Relaxed structures: amorphous SiO2/HfO2 with an oxide layer of 75% Bi and 25% Th

Each slab has the added oxide between SiO2 below and HfO2 above. Learned potentials melted, quenched and relaxed it. DFT then relaxed only its middle, for up to 12 steps.

A slab (Bi6Hf24O109Si24Th2), relaxed in r2SCAN:
165
Lattice="10.5 0 0 0 10.5 0 0 0 29" pbc="T T F"
O 8.543 4.627 5.031
O 1.223 1.496 5.062
O 0.797 4.043 5.055
O 10.306 6.548 5.053
O 3.434 2.932 5.346
O 5.775 4.204 5.292
O 0.224 9.252 5.391
Si 10.056 5 5.535
Si 1.808 2.898 5.671
Si 1.114 0.074 5.843
Si 7.151 4.893 5.855
O 6.842 6.506 5.887
O 2.092 7.518 5.883
Si 0.482 7.724 5.935
O 2.669 10.062 5.896
Si 4.738 3.371 6.249
O 4.549 8.046 6.193
Si 3.081 8.616 6.531
Si 5.918 7.465 6.824
O 5.706 2.26 7.019
O 0.391 0.531 7.211
O 10.038 4.964 7.166
O 1.788 3.089 7.308
O 7.397 4.171 7.301
O 6.677 8.809 7.306
O 8.363 1.619 7.396
O 4.088 4.281 7.445
O 0.072 7.45 7.51
Si 7.131 2.637 7.786
Si 9.507 0.617 8.019
O 5.611 6.534 8.116
O 2.691 8.867 8.096
O 8.942 9.605 8.123
Si 2.647 4.184 8.181
O 1.87 5.605 8.17
Si 0.286 5.98 8.191
Si 7.537 9.067 8.651
O 6.856 2.334 9.302
O 7.688 7.616 9.346
Si 6.537 6.442 9.486
O 9.624 0.967 9.603
O 10.083 6.035 9.633
O 9.578 3.527 9.697
O 3.016 3.756 9.688
O 7.503 5.163 9.733
Si 2.748 9.297 9.694
O 6.873 9.963 9.812
O 4.298 9.685 10.005
O 1.874 0.104 10.205
Si 9.031 4.957 10.252
Si 9.56 2.216 10.636
O 2.199 8.062 10.605
O 5.568 6.669 10.73
Si 6.565 2.317 10.863
Si 5.611 10.012 10.878
O 5.432 3.442 11.073
Si 3.782 3.469 11.103
O 5.789 1.017 11.418
Bi 9.158 9.127 11.45
Si 1.798 1.107 11.54
O 0.428 2.03 11.482
O 3.126 2.036 11.536
O 8.112 2.28 11.473
O 9.09 4.895 11.832
O 3.551 4.607 12.178
Si 1.85 7.775 12.197
O 5.743 9.149 12.207
O 7.987 7.654 12.505
O 1.545 6.265 12.584
O 0.415 8.556 12.574
Bi 5.812 7.096 12.753
O 9.177 0.058 12.916
O 1.771 0.278 12.925
O 3.085 8.325 13.114
Bi 9.2 6.149 13.49
Hf 2.603 4.981 13.864
O 7.3 5.367 14.112
Hf 0.203 10.025 14.312
Bi 3.621 10.03 14.296
Bi 8.487 1.716 14.541
O 2.696 3.125 14.539
O 0.053 1.623 14.719
O 0.883 5.131 14.961
O 3.908 5.968 14.987
O 10.251 8.337 15.253
O 4.617 8.473 15.537
O 1.899 9.973 15.512
O 8.739 10.439 15.511
Bi 1.375 2.796 16.094
Hf 7.408 4.94 16.12
O 8.796 6.467 16.114
Si 3.792 7.171 16.058
Hf 0.341 6.573 16.183
O 8.709 3.437 16.268
O 2.218 7.525 16.31
O 5.703 4.193 16.878
O 2.659 1.511 17.142
Th 8.693 8.881 17.229
O 4.309 6.859 17.568
Hf 1.764 9.264 17.622
O 6.879 7.581 17.719
O 0.065 10.428 17.668
O 0.262 5.341 17.82
O 0.199 7.9 17.816
O 6.835 10.198 17.843
O 3.662 9.794 17.938
O 7.744 5.034 18.101
Hf 9.441 3.834 18.371
Si 5.248 3.912 18.395
Hf 5.33 8.799 18.352
O 3.633 3.994 18.527
O 5.673 2.389 18.875
O 0.61 2.671 18.875
O 8.588 2.115 18.952
Th 3.423 1.451 19.123
O 2.171 7.604 19.195
Hf 7.065 0.9 19.429
Hf 10.389 0.931 19.398
Hf 3.552 6.128 19.419
Hf 7.239 6.45 19.435
Hf 0.303 6.574 19.483
O 8.913 7.505 19.473
O 5.575 4.941 19.689
O 1.713 10.457 19.731
O 5.341 7.493 19.833
O 5.334 10.325 19.913
O 8.749 10.257 19.907
O 9.161 4.953 20.008
O 1.839 5.214 20.022
O 0.113 0.968 21.565
O 3.62 0.964 21.56
O 7.125 0.965 21.56
O 0.123 6.22 21.574
O 3.629 6.219 21.566
O 7.124 6.218 21.569
O 0.12 3.694 21.763
O 3.624 3.691 21.751
O 7.123 3.69 21.76
O 0.118 8.94 21.766
O 3.619 8.939 21.759
O 7.123 8.937 21.762
Hf 1.874 4.81 22.05
Hf 5.374 4.808 22.048
Hf 1.869 10.057 22.049
Hf 5.372 10.053 22.043
Hf 8.869 10.057 22.049
Hf 8.871 4.809 22.056
Hf 0.119 2.221 23.15
Hf 3.622 2.222 23.142
Hf 7.12 2.217 23.146
Hf 0.121 7.473 23.159
Hf 3.622 7.47 23.152
Hf 7.121 7.47 23.156
O 1.869 0.929 23.517
O 5.372 0.925 23.512
O 8.867 0.926 23.523
O 1.88 6.178 23.524
O 5.372 6.175 23.525
O 8.87 6.177 23.531
O 1.875 3.37 23.572
O 5.368 3.367 23.573
O 8.869 3.369 23.58
O 1.871 8.621 23.58
O 5.371 8.619 23.576
O 8.869 8.621 23.584

A slab (Bi6Hf24O109Si24Th2), relaxed in r2SCAN:
165
Lattice="10.5 0 0 0 10.5 0 0 0 30" pbc="T T F"
O 4.267 8.167 5.405
O 4.216 2.88 5.534
O 5.078 5.465 5.459
O 3.462 0.288 5.648
O 9.48 2.924 5.846
O 1.594 2.156 5.928
O 6.843 3.628 5.898
O 1.657 8.867 6.044
Si 5.203 6.975 6.084
Si 3.172 1.799 6.205
Si 5.261 3.991 6.159
O 6.788 7.422 6.187
Si 3.259 9.254 6.156
O 10.28 0.239 6.281
O 8.656 5.58 6.368
O 9.494 8.159 6.417
Si 0.085 1.847 6.477
Si 8.335 3.964 6.472
Si 8.275 7.118 6.849
Si 0.212 9.227 6.768
O 4.516 6.729 7.524
O 3.715 9.208 7.726
O 3.427 1.845 7.816
O 4.916 3.97 7.771
O 0.013 2.103 8.078
O 8.313 3.641 8.053
O 0.502 9.185 8.386
O 8.092 7.309 8.469
Si 3.869 7.798 8.524
Si 4.4 2.756 8.744
Si 9.313 2.744 8.946
O 2.362 7.375 8.952
O 5.733 1.923 9.139
Si 0.982 8.014 9.426
O 8.336 1.515 9.459
O 10.376 6.821 9.487
O 4.799 7.958 9.782
O 6.473 10.008 9.782
Si 8.849 7.225 9.885
Si 6.856 1.095 9.966
O 3.786 3.383 10.075
O 9.853 3.581 10.226
Si 5.351 9.203 10.632
O 7.993 6.137 10.688
O 9.012 8.548 10.861
O 1.108 8.621 10.919
O 4.176 10.214 11.11
Bi 4.412 5.095 11.184
O 6.864 1.258 11.593
O 10.352 0.261 11.675
Si 10.287 9.143 11.711
Si 10.227 3.982 11.751
O 0.999 4.979 11.809
O 5.905 8.322 11.849
Si 7.696 5.673 12.212
O 6.299 4.87 12.282
O 2.298 1.1 12.477
Si 3.628 0.159 12.595
O 0.114 2.667 12.61
O 8.965 4.685 12.557
Si 0.691 1.176 12.731
O 3.399 4.167 12.728
O 2.751 6.631 12.876
Si 2.104 5.143 13.035
Si 6.545 0.808 13.116
O 7.704 7.019 13.178
O 4.91 0.931 13.285
Si 6.545 8.194 13.308
O 10.301 8.725 13.288
O 3.243 9.395 13.474
O 7.017 9.761 13.583
O 0.315 0.636 14.23
O 7.299 1.714 14.196
O 1.407 4.768 14.444
O 5.541 7.638 14.42
Bi 3.366 7.756 14.717
Si 10.473 9.575 14.692
Bi 5.532 3.647 14.873
Bi 9.18 3.987 15.429
O 7.196 4.74 15.595
O 1.274 9.169 15.568
O 9.17 9.492 15.632
O 4.168 4.777 16.129
Th 7.543 0.562 16.295
O 5.804 2.149 16.372
Bi 2.188 4.109 16.432
O 3.865 9.373 16.4
O 2.729 1.961 16.48
Bi 7.559 7.099 16.473
Hf 2.279 0.043 16.745
O 9.18 2.217 16.737
O 6.569 9.038 16.704
O 9.616 5.549 16.759
O 6.055 7.006 18.125
Hf 5.027 8.996 18.079
O 0.811 0.081 18.18
O 6.064 0.376 18.287
Th 4.662 2.191 18.373
O 3.401 0.115 18.506
O 0.574 3.848 18.474
O 5.876 4.087 18.544
O 8.597 7.473 18.455
O 8.683 0.309 18.551
O 3.219 4.11 18.58
O 0.645 7.424 18.56
O 3.57 7.432 18.586
Hf 9.763 2.224 18.788
O 8.607 3.911 18.761
Hf 9.948 5.626 18.821
Hf 4.638 5.659 18.936
Hf 9.994 9.089 18.931
O 6.104 9.024 19.949
Hf 2.109 0.294 20.127
Hf 7.224 0.342 20.059
O 0.828 1.979 20.106
Hf 1.912 3.806 20.116
Hf 7.167 3.9 20.123
Hf 2.111 7.428 20.079
Hf 7.259 7.361 20.095
O 6.149 2.097 20.185
O 0.908 5.602 20.27
O 6.064 5.731 20.415
O 0.805 9.18 20.39
O 3.322 2.107 20.483
O 8.627 2.056 20.518
O 8.652 5.742 20.499
O 8.625 9.094 20.528
O 3.394 5.678 20.57
O 3.297 9.121 20.625
O 2.209 0.38 22.208
O 7.458 0.377 22.208
O 2.208 3.878 22.209
O 7.456 3.879 22.21
O 2.208 7.379 22.207
O 7.459 7.375 22.207
O 4.736 0.379 22.409
O 9.988 0.376 22.408
O 4.736 3.882 22.408
O 9.986 3.873 22.409
O 4.737 7.379 22.406
O 9.987 7.376 22.405
Hf 3.626 2.13 22.692
Hf 8.875 2.124 22.694
Hf 3.625 5.631 22.693
Hf 8.876 5.625 22.692
Hf 3.626 9.128 22.693
Hf 8.877 9.127 22.692
Hf 0.964 0.374 23.795
Hf 6.211 0.377 23.795
Hf 0.962 3.873 23.795
Hf 6.211 3.879 23.796
Hf 0.961 7.375 23.794
Hf 6.214 7.377 23.794
O 2.26 2.126 24.166
O 5.066 2.131 24.221
O 7.506 2.127 24.164
O 10.318 2.124 24.22
O 2.26 5.629 24.166
O 5.069 5.631 24.22
O 7.51 5.63 24.167
O 10.319 5.625 24.217
O 2.26 9.127 24.166
O 5.068 9.127 24.219
O 7.508 9.13 24.164
O 10.318 9.125 24.219

A slab (Bi6Hf24O109Si24Th2), relaxed in r2SCAN:
165
Lattice="10.5 0 0 0 10.5 0 0 0 30" pbc="T T F"
O 6.141 0.869 5.319
O 4.824 8.987 5.44
O 6.362 3.542 5.546
O 5.346 5.989 5.497
O 8.602 1.873 5.606
O 3.577 0.885 5.939
Si 7.016 2.098 5.946
Si 4.957 0.007 6.047
O 0.947 1.643 6.08
O 10.083 3.88 6.069
O 9.335 6.486 6.13
Si 5.143 7.518 6.107
O 1.465 5.712 6.173
Si 9.977 2.309 6.415
Si 5.979 4.816 6.476
Si 10.425 5.354 6.625
O 6.708 7.78 6.587
O 1.809 9.721 6.732
Si 2.174 0.802 6.76
Si 7.979 6.825 7.005
O 3.753 7.246 6.97
O 7.331 5.355 7.195
Si 2.366 6.455 7.324
O 6.782 2.084 7.559
O 5.356 10.391 7.645
O 5.014 4.557 7.756
O 1.222 7.476 7.87
O 9.706 1.882 7.961
Si 1.21 9.049 8.079
O 10.347 5.186 8.241
O 8.545 7.534 8.325
Si 6.513 0.741 8.416
O 2.41 1.189 8.356
O 10.334 9.829 8.355
O 7.905 10.429 8.434
O 2.702 5.34 8.451
Si 9.359 0.531 8.796
Si 4.13 4.897 9.072
O 2.026 9.477 9.466
Si 2.169 0.573 9.816
Si 10.032 4.896 9.802
O 6.239 1.268 9.914
O 4.003 3.51 9.912
Si 8.582 7.55 9.944
O 9.371 3.435 10.045
O 4.587 6.049 10.081
O 0.985 1.593 10.258
O 7.083 8.066 10.307
O 9.174 0.891 10.384
O 8.998 6.024 10.365
O 0.88 4.781 10.742
O 3.398 1.001 10.757
Si 10.076 2.173 10.791
O 9.654 8.503 10.751
Si 3.796 2.527 11.175
Si 6.327 1.217 11.533
Si 4.41 6.477 11.639
Si 6.302 8.546 11.644
O 4.774 8.048 11.669
O 6.085 10.132 11.866
O 5.157 2.253 12.021
O 2.642 3.201 12.112
Si 1.188 3.922 12.109
Si 10.492 8.805 12.127
O 2.907 6.375 12.235
O 1.202 9.868 12.159
O 0.014 2.762 12.26
O 7.607 1.495 12.487
O 5.494 5.669 12.492
O 0.458 7.365 12.733
O 7.215 8.007 12.857
Si 1.674 6.444 13.291
O 9.569 9.587 13.296
O 1.092 4.916 13.373
Bi 6.929 6.144 13.944
Bi 7.724 10.422 13.981
Bi 0.745 0.418 14.132
O 2.1 6.899 14.782
O 9.104 1.124 15.054
O 5.035 5.428 15.126
O 6.569 7.731 15.363
O 1.599 9.649 15.524
Bi 4.086 7.186 15.777
O 9.44 8.937 16.241
O 7.449 3.362 16.396
Bi 5.557 4.127 16.826
Hf 8.416 1.715 16.866
Th 0.858 8.031 16.863
O 7.019 0.341 17.216
Th 7.732 8.126 17.194
O 2.939 6.444 17.363
O 6.417 5.943 17.51
O 9.723 6.628 17.487
O 10.209 1.437 17.733
O 0.917 9.701 18.925
O 4.81 9.778 18.977
Bi 3.06 0.551 19.102
O 4.905 1.904 19.1
O 8.091 1.873 19.147
O 1.155 4.598 19.137
O 4.668 4.576 19.105
O 8.281 9.742 19.122
O 8.204 4.648 19.241
O 1.207 7.145 19.194
O 4.718 7.095 19.346
O 8.017 7.173 19.314
Hf 6.454 0.54 19.361
Hf 9.869 0.481 19.43
Hf 9.918 5.812 19.402
Hf 2.959 5.899 19.413
Hf 6.409 5.805 19.59
Hf 4.685 3.191 20.675
Hf 8.183 3.237 20.695
Hf 1.161 8.499 20.706
Hf 4.696 8.502 20.718
O 2.915 9.636 20.73
Hf 1.2 3.422 20.807
Hf 8.203 8.499 20.811
O 2.832 1.891 20.93
O 10.146 1.85 20.939
O 6.456 9.62 20.886
O 6.409 4.303 20.986
O 2.977 4.432 20.962
O 9.931 4.375 21.041
O 9.932 7.06 21.098
O 9.953 9.61 21.074
O 6.46 1.784 21.157
O 2.894 7.121 21.154
O 6.435 7.091 21.245
O 1.193 2.956 22.837
O 4.687 2.959 22.835
O 8.195 2.956 22.834
O 1.192 8.205 22.832
O 4.687 8.208 22.831
O 8.195 8.206 22.829
O 1.196 0.429 23.026
O 4.695 0.433 23.026
O 8.196 0.431 23.027
O 1.198 5.678 23.027
O 4.695 5.682 23.026
O 8.197 5.68 23.021
Hf 6.446 1.548 23.318
Hf 9.947 1.547 23.319
Hf 2.945 1.55 23.319
Hf 2.945 6.799 23.318
Hf 6.447 6.798 23.313
Hf 9.947 6.797 23.314
Hf 1.196 4.212 24.421
Hf 4.695 4.215 24.418
Hf 8.197 4.214 24.414
Hf 1.195 9.461 24.416
Hf 4.694 9.464 24.416
Hf 8.196 9.46 24.414
O 2.946 0.114 24.845
O 6.445 0.112 24.844
O 9.946 0.111 24.846
O 2.944 2.923 24.791
O 6.444 2.923 24.786
O 9.946 2.92 24.789
O 2.948 5.365 24.848
O 6.448 5.364 24.841
O 9.944 5.363 24.843
O 2.943 8.172 24.787
O 6.445 8.172 24.781
O 9.945 8.169 24.784

A slab (Bi6Hf24O109Si24Th2), relaxed in r2SCAN:
165
Lattice="10.5 0 0 0 10.5 0 0 0 30" pbc="T T F"
O 1.266 4.502 5.372
O 9.204 5.132 5.549
O 0.423 7.21 5.481
O 2.024 1.841 5.698
O 6.231 4.824 5.737
O 7.524 7.031 5.806
O 1.295 9.807 5.766
Si 0.225 5.643 5.937
O 9.134 9.117 5.92
O 6.347 9.361 5.887
O 3.734 3.728 6.081
Si 7.704 5.474 6.144
Si 2.143 3.384 6.201
Si 0.193 8.676 6.206
O 3.873 10.435 6.289
Si 2.305 0.413 6.431
Si 7.675 8.526 6.367
Si 4.957 4.532 6.766
Si 5.14 9.681 6.962
O 4.251 5.845 7.404
O 0.579 5.734 7.531
O 1.551 3.405 7.743
O 7.866 5.01 7.692
O 4.654 8.32 7.702
O 0.396 8.59 7.797
O 2.048 0.667 8.015
O 5.615 3.677 7.983
O 7.579 8.41 7.993
O 5.914 10.472 8.164
O 7.849 2.363 8.432
Si 7.139 3.821 8.512
Si 4.088 7.032 8.492
Si 1.022 4.642 8.655
O 2.556 7.418 8.842
Si 7.001 9.549 8.987
Si 1.189 8.236 9.145
Si 1.846 0.543 9.611
O 10.219 4.567 9.613
O 2.257 5.122 9.569
O 8.345 10.325 9.565
O 4.922 6.735 9.824
O 0.331 1.093 9.999
O 1.64 9.491 10.025
Si 7.351 2.252 10.105
O 7.11 3.878 10.146
O 0.268 7.246 10.07
O 3.224 1.042 10.324
O 4.185 3.544 10.267
O 6.28 8.904 10.32
O 5.928 1.539 10.482
Si 9.428 0.502 10.611
Si 10.085 5.871 10.593
Si 2.902 4.353 10.84
O 8.53 6.181 10.825
Si 4.405 2.056 10.864
Si 5.388 7.726 11.033
O 8.562 1.822 11.085
O 1.813 3.193 11.168
O 9.741 10.154 11.945
O 0.238 5.387 12.015
O 6.329 6.777 11.994
O 3.169 5.306 12.104
O 4.219 8.088 12.069
Si 7.857 6.377 12.28
O 4.317 2.256 12.458
Bi 0.45 3.264 12.683
O 8.627 7.574 13.056
O 7.945 5.063 13.214
Bi 4.18 6.381 13.575
Bi 8.542 9.664 13.626
Bi 0.506 7.064 13.661
Si 3.741 2.724 13.921
O 2.105 2.942 13.938
O 4.526 3.995 14.544
Bi 2.28 0.015 14.567
O 10.242 9.004 14.644
O 3.943 1.312 14.728
O 8.969 3.179 14.688
Si 8.622 4.8 14.703
O 10.073 5.545 14.756
O 2.39 6.752 14.763
O 3.56 9.19 15.519
O 8.936 0.584 15.6
O 7.558 5.17 15.84
Si 8.711 2.172 15.995
O 7.094 2.325 16.233
O 1.233 0.398 16.309
Bi 5.677 0.672 16.447
Th 5.623 4.373 16.72
Hf 2.922 7.731 16.67
Hf 10.058 9.538 16.715
O 4.493 6.541 16.935
O 4.525 2.279 16.98
O 8.542 8.274 17.014
O 9.702 2.659 17.15
O 0.93 8.021 17.207
Th 1.05 1.993 18.313
O 10.058 0.136 18.406
O 3.439 8.696 18.364
O 5.855 0.571 18.576
O 2.929 3.479 18.572
O 6.369 5.875 18.614
Hf 8.082 7.116 18.576
O 6.035 3.394 18.667
O 9.73 5.803 18.657
O 2.886 0.793 18.79
O 2.605 6.249 18.833
Hf 4.459 2.152 19.123
Hf 0.77 7.144 19.15
Hf 4.752 7.283 19.129
O 6.558 8.377 19.144
O 9.413 8.181 19.638
O 0.809 3.547 20.002
Hf 2.714 4.673 20.203
O 1.248 8.748 20.236
Hf 2.897 9.89 20.222
Hf 6.367 4.543 20.307
Hf 6.207 10.022 20.269
Hf 9.917 9.996 20.329
O 8.06 3.455 20.387
Hf 9.61 4.606 20.36
O 4.447 3.517 20.64
O 4.539 8.728 20.6
O 8.049 0.276 20.696
O 1.003 0.757 20.698
O 4.539 6.001 20.664
O 7.968 6.03 20.713
O 4.569 0.785 20.776
O 0.948 5.962 20.798
O 2.77 4.819 22.409
O 6.273 4.811 22.412
O 9.77 4.814 22.409
O 2.765 10.065 22.409
O 6.271 10.062 22.414
O 9.761 10.065 22.412
O 2.77 2.09 22.61
O 6.27 2.086 22.617
O 9.768 2.09 22.613
O 2.768 7.342 22.595
O 6.267 7.336 22.602
O 9.765 7.339 22.599
Hf 1.017 0.975 22.898
Hf 4.518 0.975 22.904
Hf 8.019 0.972 22.905
Hf 1.016 6.224 22.887
Hf 4.516 6.222 22.892
Hf 8.017 6.22 22.892
Hf 2.77 3.561 23.995
Hf 6.272 3.557 23.999
Hf 9.772 3.561 23.997
Hf 2.766 8.806 23.988
Hf 6.268 8.803 23.992
Hf 9.766 8.804 23.991
O 1.021 2.409 24.426
O 4.519 2.409 24.431
O 8.021 2.407 24.433
O 4.517 4.849 24.364
O 8.022 4.848 24.367
O 1.019 4.85 24.36
O 1.018 7.654 24.414
O 4.514 7.654 24.418
O 8.017 7.652 24.419
O 1.013 10.095 24.363
O 4.513 10.093 24.367
O 8.015 10.092 24.372

A slab (Bi6Hf24O109Si24Th2), relaxed in r2SCAN:
165
Lattice="10.5 0 0 0 10.5 0 0 0 30" pbc="T T F"
O 4.432 2.27 5.399
O 1.666 3.479 5.516
O 6.175 0.134 5.684
O 9.395 3.806 5.743
O 7.003 2.709 5.816
Si 5.783 1.675 6.126
Si 3.135 2.977 6.132
O 8.606 9.774 6.067
O 6.801 7.912 6.341
O 7.207 5.324 6.359
O 0.163 8.031 6.39
Si 0.353 3.848 6.467
Si 7.929 3.869 6.469
Si 7.053 9.508 6.51
O 0.58 0.2 6.624
O 3.737 4.37 6.697
O 2.503 6.864 6.843
Si 10.016 9.482 6.807
O 2.725 1.775 7.137
O 0.433 5.36 7.084
Si 6.63 6.561 7.246
Si 0.928 6.899 7.297
Si 3.577 5.791 7.442
O 5.041 6.431 7.534
Si 1.262 1.297 7.627
O 0.365 2.667 7.614
O 5.627 1.62 7.76
O 8.175 3.65 8.056
O 6.676 9.743 8.083
O 9.646 9.429 8.375
O 7.392 6.573 8.69
Si 6.426 0.661 8.818
O 2.892 5.455 8.874
O 0.65 7.372 8.852
O 1.536 0.612 9.055
O 7.923 1.244 9.081
Si 8.02 2.856 9.45
Si 10.115 8.403 9.537
O 6.503 3.181 9.943
O 5.71 0.468 10.226
Si 7.483 7.122 10.208
Si 3.457 5.875 10.312
O 4.897 5.143 10.366
O 3.582 7.471 10.444
O 9.024 7.58 10.358
Si 1.318 0.048 10.555
O 0.318 9.292 10.646
O 8.98 3.458 10.665
O 6.528 8.264 10.712
Si 5.372 3.721 10.876
O 2.692 9.914 11.128
O 7.32 5.846 11.222
O 0.638 1.149 11.5
O 4.291 2.709 11.534
O 2.637 5.226 11.544
Si 3.106 8.442 11.676
O 0.129 5.197 12.049
O 8.485 0.562 12.129
Si 9.521 3.995 12.139
Th 6.391 9.991 12.109
O 1.808 7.543 12.293
O 6.052 3.954 12.441
Si 1.532 5.91 12.506
Si 9.916 1.103 12.61
Si 7.013 5.305 12.684
O 4.264 8.697 12.755
O 9.934 2.713 13.012
Si 4.919 2.641 13.068
O 8.413 4.691 13.194
O 5.719 1.324 13.373
O 6.231 6.249 13.711
O 10.374 0.267 13.921
O 7.219 8.732 13.947
O 1.739 5.776 14.109
O 4.139 3.324 14.248
Bi 10.001 7.772 14.643
Si 6.705 7.452 14.765
Bi 3.226 7.419 14.859
O 1.525 8.654 15.072
O 8.019 6.824 15.51
Bi 0.748 0.103 15.816
O 5.604 7.736 15.906
O 9.616 9.239 16.069
Bi 7.716 0.266 16.203
O 10.252 6.278 16.248
Bi 4.873 3.657 16.345
Bi 1.325 4.853 16.529
Hf 8.518 5.057 16.543
O 6.532 4.893 16.563
O 6.167 2.022 16.706
O 2.674 6.658 16.747
O 9.489 1.172 16.805
O 9.883 3.706 16.845
O 7.387 0.194 18.287
Th 6.202 7.139 18.251
O 8.364 5.656 18.424
O 4.339 8.4 18.407
O 1.197 0.664 18.528
O 1.324 3.162 18.469
O 1.017 5.757 18.55
O 0.996 8.346 18.533
O 8.228 8.26 18.471
Hf 9.985 2.116 18.57
O 4.47 3.108 18.562
O 4.394 5.769 18.559
O 4.431 0.619 18.682
O 8.029 2.866 18.676
Hf 2.757 7.181 18.802
Hf 6.21 1.855 18.867
Hf 9.865 7.21 18.968
Hf 2.833 1.873 19.105
Hf 7.991 9.701 20.025
Hf 8.031 4.392 20.119
Hf 4.578 4.541 20.133
O 6.254 8.597 20.127
Hf 4.52 9.671 20.077
Hf 0.997 9.777 20.052
O 9.672 0.679 20.203
O 9.901 3.427 20.213
Hf 1.121 4.494 20.154
O 6.25 3.334 20.343
O 2.74 8.642 20.323
O 6.366 5.831 20.403
O 9.788 8.631 20.42
O 2.834 3.353 20.501
O 2.754 5.934 20.53
O 2.718 0.627 20.63
O 6.332 0.626 20.555
O 9.809 5.934 20.564
O 1.033 4.763 22.207
O 4.532 4.766 22.205
O 8.042 4.765 22.206
O 1.034 10.014 22.206
O 4.535 10.018 22.206
O 8.042 10.013 22.206
O 1.034 2.042 22.402
O 4.53 2.045 22.399
O 8.031 2.042 22.404
O 1.03 7.292 22.405
O 4.53 7.293 22.402
O 8.027 7.291 22.404
Hf 2.781 0.93 22.689
Hf 6.28 0.932 22.69
Hf 9.782 0.929 22.689
Hf 2.779 6.181 22.691
Hf 6.278 6.18 22.692
Hf 9.779 6.179 22.692
Hf 1.033 3.515 23.791
Hf 4.531 3.516 23.789
Hf 8.034 3.515 23.79
Hf 1.031 8.766 23.791
Hf 4.531 8.767 23.791
Hf 8.031 8.765 23.791
O 2.783 2.37 24.215
O 6.279 2.371 24.215
O 9.783 2.369 24.213
O 2.781 4.811 24.164
O 6.282 4.81 24.161
O 9.783 4.81 24.166
O 2.781 7.621 24.216
O 6.277 7.619 24.218
O 9.778 7.619 24.216
O 2.78 10.061 24.162
O 6.283 10.061 24.16
O 9.783 10.059 24.164
